Relaxed structures: R-3m CdCN2(01-12) on P-3m1 SrMg2N2(10-11)

4 cells of CdCN2(01-12) on 3 of SrMg2N2(10-11), with [4-3-11] along [1-10-1]; the film is strained by +2.5% and −0.1% in the plane and −1.2% along its normal. The learned potential PET-MAD placed the film on the substrate, for up to three pairs of terminations. DFT then relaxed up to 6 Å on each side of the interface, with the rest of the substrate held and the rest of the film rigid, and the same atoms of each slab alone.

The strained slab of R-3m CdCN2(01-12) alone (28 C, 28 Cd and 56 N atoms), relaxed in r2SCAN+rVV10:
112
Lattice="-5.404 -7.0607 0 5.404 -7.0607 0 0 0 30.24" pbc="T T F"
N -1.042 -10.7 6.548
N -1.042 -7.17 6.548
N 4.362 -7.17 6.549
N -1.042 -3.639 6.548
C -2.231 -10.699 6.816
C -2.23 -7.169 6.816
C 3.174 -7.169 6.816
C -2.23 -3.639 6.816
Cd 0.401 -12.464 6.905
Cd 0.401 -8.934 6.905
Cd 0.401 -5.404 6.905
Cd 0.401 -1.873 6.905
N 1.964 -10.699 7.113
N -3.44 -7.168 7.113
N 1.965 -7.168 7.113
N 1.965 -3.638 7.113
N 0.298 -12.467 9.228
N 0.298 -8.937 9.228
N 0.297 -5.406 9.228
N 0.298 -1.876 9.228
Cd 1.836 -10.697 9.54
Cd -3.568 -7.167 9.54
Cd 1.836 -7.167 9.54
Cd 1.836 -3.637 9.54
C -0.87 -12.465 9.604
C -0.87 -8.934 9.604
C -0.87 -5.404 9.604
C -0.87 -1.873 9.604
N -2.042 -8.931 9.977
N 3.362 -8.931 9.977
N -2.042 -5.4 9.977
N 3.362 -5.4 9.977
N 1.558 -10.748 11.86
N -3.846 -7.217 11.86
N 1.558 -7.217 11.86
N 1.558 -3.687 11.86
C 0.428 -10.662 12.336
Cd -2.266 -8.892 12.335
Cd 3.138 -8.892 12.335
C -4.976 -7.131 12.336
C 0.428 -7.131 12.336
Cd -2.266 -5.362 12.335
Cd 3.138 -5.362 12.335
C 0.428 -3.601 12.336
N -0.704 -10.58 12.81
N -0.704 -7.05 12.81
N 4.7 -7.05 12.81
N -0.704 -3.519 12.81
N -2.633 -8.982 14.647
N 2.771 -8.982 14.647
N -2.633 -5.452 14.647
N 2.771 -5.452 14.647
Cd -1.053 -10.657 15.122
C -3.763 -8.897 15.123
C 1.641 -8.897 15.123
Cd -1.053 -7.127 15.122
Cd 4.351 -7.127 15.122
C -3.763 -5.366 15.123
C 1.641 -5.366 15.123
Cd -1.053 -3.596 15.122
N 0.509 -12.345 15.597
N 0.509 -8.815 15.597
N 0.509 -5.285 15.597
N 0.509 -1.754 15.597
N -1.42 -10.748 17.434
N -1.42 -7.217 17.434
N 3.984 -7.217 17.434
N -1.42 -3.687 17.434
Cd 0.16 -12.422 17.909
C -2.549 -10.662 17.909
Cd 0.16 -8.892 17.909
C -2.549 -7.131 17.909
C 2.855 -7.131 17.909
Cd 0.16 -5.362 17.909
C -2.549 -3.601 17.909
Cd 0.16 -1.831 17.909
N 1.722 -10.58 18.384
N -3.682 -7.05 18.384
N 1.722 -7.05 18.384
N 1.722 -3.519 18.384
N -0.081 -12.398 20.267
N -0.081 -8.867 20.267
N -0.081 -5.337 20.267
N -0.081 -1.807 20.267
C -1.255 -12.392 20.631
C -1.255 -8.861 20.631
C -1.255 -5.331 20.631
C -1.255 -1.801 20.631
Cd 1.442 -10.629 20.714
Cd -3.962 -7.098 20.714
Cd 1.442 -7.098 20.714
Cd 1.442 -3.568 20.714
N -2.425 -8.857 20.994
N 2.979 -8.857 20.994
N -2.425 -5.326 20.994
N 2.979 -5.326 20.994
N 1.342 -10.63 23.153
N -4.062 -7.1 23.153
N 1.342 -7.1 23.153
N 1.342 -3.569 23.153
Cd -2.506 -8.865 23.346
Cd 2.898 -8.865 23.346
Cd -2.506 -5.334 23.346
Cd 2.898 -5.334 23.346
C 0.13 -10.631 23.432
C -5.274 -7.1 23.432
C 0.13 -7.1 23.432
C 0.13 -3.57 23.432
N -1.062 -10.631 23.678
N -1.062 -7.101 23.678
N 4.342 -7.101 23.678
N -1.062 -3.57 23.678
